Relaxed surfaces of HOCd4S3Cl (P21/m)

Miller indices refer to the conventional cell with roughly a = 4.2 Å, b = 4.1 Å, c = 24.9 Å, beta = 92.7°. A slab's termination, or an adsorbate's site, needn't be the most stable one. Unless it was free, the lattice is the bulk crystal's, which may come from another functional.

A (001) slab (8 Cd, 2 Cl, 2 H, 2 O and 6 S atoms), relaxed in r2SCAN+rVV10:
20
Lattice="4.1164 0 0 0 4.1938 0 0 0 37.4297" pbc="T T F"
Cl 3.087 3.922 7.153
Cd 3.087 1.825 8.533
S 1.029 1.826 9.991
Cd 1.029 3.923 11.421
S 3.087 3.918 12.896
Cd 3.087 1.816 14.326
S 1.029 1.874 15.802
Cd 1.029 4.02 17.247
H 3.087 2.444 17.979
O 3.087 3.405 18.076
O 1.029 0.789 19.354
H 1.029 1.75 19.451
Cd 3.087 0.173 20.183
S 3.087 2.32 21.628
Cd 1.029 2.378 23.104
S 1.029 0.276 24.534
Cd 3.087 0.27 26.009
S 3.087 2.368 27.439
Cd 1.029 2.369 28.897
Cl 1.029 0.272 30.276

A (001) slab (16 Cd, 4 Cl, 4 H, 4 O and 12 S atoms), relaxed in r2SCAN+rVV10 with the first 24 atoms held:
40
Lattice="4.1164 0 0 0 4.1938 0 0 0 62.2813" pbc="T T F"
H 3.087 2.446 17.977
O 3.087 3.407 18.075
O 1.029 0.787 19.354
H 1.029 1.748 19.453
Cd 3.087 0.171 20.183
S 3.087 2.317 21.627
Cd 1.029 2.374 23.102
S 1.029 0.272 24.532
Cd 3.087 0.266 26.006
S 3.087 2.363 27.435
Cd 1.029 2.364 28.892
Cl 1.029 0.267 30.24
Cl 3.087 2.364 32.042
Cd 3.087 0.267 33.389
S 1.029 0.267 34.847
Cd 1.029 2.365 36.276
S 3.087 2.359 37.749
Cd 3.087 0.257 39.179
S 1.029 0.314 40.654
Cd 1.029 2.459 42.099
H 3.087 0.883 42.828
O 3.087 1.843 42.927
O 1.029 3.417 44.206
H 1.029 0.184 44.304
Cl 3.087 3.922 7.153
Cd 3.087 1.825 8.533
S 1.029 1.826 9.991
Cd 1.029 3.923 11.421
S 3.087 3.918 12.896
Cd 3.087 1.816 14.326
S 1.029 1.874 15.802
Cd 1.029 4.02 17.247
Cd 3.087 2.804 45.034
S 3.087 0.756 46.48
Cd 1.029 0.814 47.956
S 1.029 2.906 49.386
Cd 3.087 2.901 50.86
S 3.087 0.804 52.29
Cd 1.029 0.805 53.749
Cl 1.029 2.902 55.128
